Relaxed structures: MgZrSb

The outermost plane of Mg on both faces of a (001) film of MgZrSb was replaced by Zn, Y or Lu. The film has 6 atoms in its cell. They relaxed, at the in-plane lattice that an earlier step gave it.

A (001) film of MgZrSb, about 7 Å thick (on the ordered crystal's own axes), relaxed in PBEsol (our DFT code):
6
Lattice="4.3144 0 0 0 4.3144 0 0 0 17.7159" pbc="T T F"
Mg 2.157 2.157 6.597
Sb 0 0 6.659
Zr 2.157 0 8.858
Zr 0 2.157 8.858
Sb 0 0 11.057
Mg 2.157 2.157 11.119

A (001) film of MgZrSb, about 7 Å thick (on the ordered crystal's own axes), relaxed in r2SCAN (VASP):
6
Lattice="4.3144 0 0 0 4.3144 0 0 0 17.7159" pbc="T T F"
Sb 0 0 6.622
Mg 2.157 2.157 6.567
Zr 2.157 0 8.858
Zr 0 2.157 8.858
Sb 0 0 11.094
Mg 2.157 2.157 11.149

A (001) film of MgZrSb, about 7 Å thick (on the ordered crystal's own axes), with Zn for the outermost Mg, relaxed in PBEsol (our DFT code):
6
Lattice="4.3144 0 0 0 4.3144 0 0 0 17.5363" pbc="T T F"
Sb 0 0 6.578
Zn 2.157 2.157 6.908
Zr 2.157 0 8.768
Zr 0 2.157 8.768
Zn 2.157 2.157 10.628
Sb 0 0 10.959

A (001) film of MgZrSb, about 7 Å thick (on the ordered crystal's own axes), with Zn for the outermost Mg, relaxed in r2SCAN (VASP):
6
Lattice="4.3144 0 0 0 4.3144 0 0 0 17.5363" pbc="T T F"
Sb 0 0 6.543
Zn 2.157 2.157 6.875
Zr 2.157 0 8.768
Zr 0 2.157 8.768
Zn 2.157 2.157 10.662
Sb 0 0 10.993

A (001) film of MgZrSb, about 7 Å thick (on the ordered crystal's own axes), with Y for the outermost Mg, relaxed in PBEsol (our DFT code):
6
Lattice="4.3144 0 0 0 4.3144 0 0 0 17.5363" pbc="T T F"
Y 2.157 2.157 6.11
Sb 0 0 6.59
Zr 2.157 0 8.768
Zr 0 2.157 8.768
Sb 0 0 10.947
Y 2.157 2.157 11.426

A (001) film of MgZrSb, about 7 Å thick (on the ordered crystal's own axes), with Y for the outermost Mg, relaxed in r2SCAN (VASP):
6
Lattice="4.3144 0 0 0 4.3144 0 0 0 17.5363" pbc="T T F"
Y 2.157 2.157 6.026
Sb 0 0 6.543
Zr 2.157 0 8.768
Zr 0 2.157 8.768
Sb 0 0 10.993
Y 2.157 2.157 11.511

A (001) film of MgZrSb, about 7 Å thick (on the ordered crystal's own axes), with Lu for the outermost Mg, relaxed in PBEsol (our DFT code):
6
Lattice="4.3144 0 0 0 4.3144 0 0 0 17.5363" pbc="T T F"
Lu 2.157 2.157 6.27
Sb 0 0 6.557
Zr 2.157 0 8.768
Zr 0 2.157 8.768
Sb 0 0 10.979
Lu 2.157 2.157 11.267

A (001) film of MgZrSb, about 7 Å thick (on the ordered crystal's own axes), with Lu for the outermost Mg, relaxed in r2SCAN (VASP):
6
Lattice="4.3144 0 0 0 4.3144 0 0 0 17.5363" pbc="T T F"
Lu 2.157 2.157 6.187
Sb 0 0 6.509
Zr 2.157 0 8.768
Zr 0 2.157 8.768
Sb 0 0 11.027
Lu 2.157 2.157 11.35
